Relaxed structures: Fm-3m Mg2Ge(111) on Fm-3m BaF2(111)

1 cell of Mg2Ge(111) on 1 of BaF2(111), with [1-10] along [10-1]; the film is strained by −2.9% and −2.9% in the plane and +1.6% along its normal. The learned potential PET-MAD placed the film on the substrate, for up to three pairs of terminations. DFT then relaxed up to 6 Å on each side of the interface, with the rest of the substrate held and the rest of the film rigid, and the same atoms of each slab alone.

The interface (6 Ba, 12 F, 7 Ge and 14 Mg atoms), relaxed in r2SCAN+rVV10:
39
Lattice="4.3524 0 0 -2.1762 3.7693 0 0 0 60.48" pbc="T T F"
F 2.177 3.768 7.49
Ba 2.173 1.251 8.315
F -0.001 2.509 9.223
F 2.177 1.258 10.959
Ba -0.005 2.512 11.869
F 0 0 12.77
F 0 2.513 14.547
Ba 0 0 15.435
F 2.176 1.256 16.324
F 0 0 18.101
Ba 2.176 1.256 18.989
F 0 2.513 19.878
F 2.176 1.256 21.654
Ba 0 2.513 22.551
F 0 0.001 23.447
F 0.001 2.515 25.225
Ba 0.002 0.003 26.124
F 2.177 1.26 26.971
Mg 2.182 1.258 28.956
Ge 0.006 0.002 29.757
Mg 0.005 2.515 30.75
Mg 0.009 0 32.565
Ge 0.009 2.513 33.517
Mg 2.186 1.256 34.458
Mg 0.011 2.513 36.294
Ge 2.187 1.256 37.237
Mg 0.01 0 38.179
Mg 2.187 1.256 40.015
Ge 0.01 0 40.957
Mg 0.01 2.513 41.899
Mg 0.011 0 43.735
Ge 0.01 2.513 44.678
Mg 2.186 1.256 45.62
Mg 0.011 2.513 47.456
Ge 2.187 1.256 48.382
Mg -2.165 3.768 49.344
Mg 2.188 1.257 51.149
Ge 0.011 0 52.162
Mg 0.012 2.514 52.943

The strained slab of Fm-3m Mg2Ge(111) alone (7 Ge and 14 Mg atoms), relaxed in r2SCAN+rVV10:
21
Lattice="4.3524 0 0 -2.1762 3.7693 0 0 0 38.4" pbc="T T F"
Mg 2.182 1.261 7.23
Ge 0.005 0.005 7.988
Mg 0.005 2.518 8.992
Mg 0.006 0.006 10.809
Ge 0.006 2.519 11.762
Mg 2.183 1.262 12.701
Mg 0.007 2.519 14.537
Ge 2.183 1.262 15.479
Mg 0.007 0.006 16.422
Mg 2.183 1.262 18.258
Ge 0.007 0.006 19.2
Mg 0.007 2.519 20.142
Mg 0.007 0.006 21.978
Ge 0.007 2.519 22.921
Mg 2.183 1.262 23.863
Mg 0.007 2.519 25.699
Ge 2.184 1.262 26.624
Mg 0.008 0.005 27.587
Mg 2.185 1.263 29.392
Ge 0.008 0.006 30.404
Mg 0.008 2.52 31.186
